Relaxed point defects in InPd6Hf3 (P4/mmm)

Each is one defect in a periodic cell, named by the atoms that it adds and removes. Nearby atoms may have rearranged, and its site needn't be the most stable one. Unless it was free, the lattice is the bulk crystal's, which may come from another functional.

One interstitial C atom (CHf24In8Pd48), relaxed in r2SCAN with the lattice free:
81
Lattice="-6.7901 -6.7901 0 6.7901 0.0001 -15.0567 13.5803 -13.5801 -30.1136" pbc="T T T"
Pd 11.877 -18.68 -40.644
Pd 15.272 -15.285 -40.644
Pd 13.568 -16.977 -39.1
Pd 16.97 -13.588 -39.064
Hf 11.877 -18.68 -37.654
Hf 15.272 -15.285 -37.653
Hf 15.272 -11.89 -37.624
Pd 10.181 -16.981 -36.231
Pd 13.573 -13.589 -36.231
Pd 11.877 -15.285 -34.638
Pd 15.272 -11.89 -34.649
Hf 10.196 -16.966 -33.339
Hf 13.558 -13.605 -33.339
Hf 10.083 -13.491 -33.315
Hf 13.558 -10.176 -33.339
Pd 8.482 -18.68 -31.776
Pd 8.482 -15.349 -31.753
Pd 11.877 -15.285 -31.787
Pd 11.94 -11.89 -31.753
In 6.796 -16.994 -30.12
In 10.281 -13.689 -30.097
In 10.281 -10.092 -30.097
In 13.473 -6.899 -30.097
Pd 8.482 -15.299 -28.49
Pd 11.89 -11.89 -28.49
Pd 11.877 -8.495 -28.433
Pd 8.482 -11.89 -28.336
Hf 6.779 -16.978 -26.923
Hf 6.792 -13.581 -26.889
Hf 10.172 -13.581 -26.889
Hf 10.172 -10.2 -26.889
Pd 5.087 -15.285 -25.584
Pd 5.087 -11.89 -25.587
Pd 8.482 -8.495 -25.587
Pd 8.482 -11.89 -25.532
Pd 6.784 -13.588 -24.007
Pd 6.784 -10.192 -24.007
Pd 10.18 -10.192 -24.007
Pd 10.186 -6.804 -24.043
Hf 5.087 -15.285 -22.614
Hf 5.087 -11.89 -22.597
Hf 8.482 -8.495 -22.597
Pd 3.452 -13.651 -21.214
Pd 6.783 -10.191 -21.174
Pd 3.452 -10.13 -21.214
Pd 6.722 -6.861 -21.214
Pd 8.482 -5.1 -20.116
Pd 5.074 -11.89 -19.608
Pd 5.087 -8.495 -19.582
Pd 8.482 -8.483 -19.608
Hf 3.293 -10.289 -18.258
Hf 3.406 -6.815 -18.282
Hf 6.881 -6.701 -18.258
Hf 6.881 -3.499 -18.258
C 1.692 -11.89 -18.001
Pd 5.087 -8.495 -16.731
Pd 1.692 -8.432 -16.696
Pd 5.024 -5.1 -16.696
Pd 1.692 -11.89 -15.937
In 3.378 -6.787 -15.063
In 6.683 -3.302 -15.04
Pd 1.692 -8.482 -13.433
Pd 1.692 -5.1 -13.428
Pd 5.074 -5.1 -13.433
Pd 5.087 -1.705 -13.376
Hf -0.011 -6.803 -11.866
Hf 3.394 -6.803 -11.866
Hf 3.394 -3.398 -11.866
Hf 0.002 -10.2 -11.832
Pd 1.692 -5.1 -10.562
Pd -1.703 -8.495 -10.527
Pd -0.012 -6.804 -8.986
Pd 3.396 -3.397 -8.986
Hf 1.692 -5.1 -7.667
Hf -1.703 -8.495 -7.557
Pd -0.068 -3.34 -6.157
Pd -3.399 -6.799 -6.117
Pd -1.691 -5.1 -4.551
Pd 1.692 -1.718 -4.551
In -6.784 -6.787 -0.007
In -3.412 -3.414 -0.007
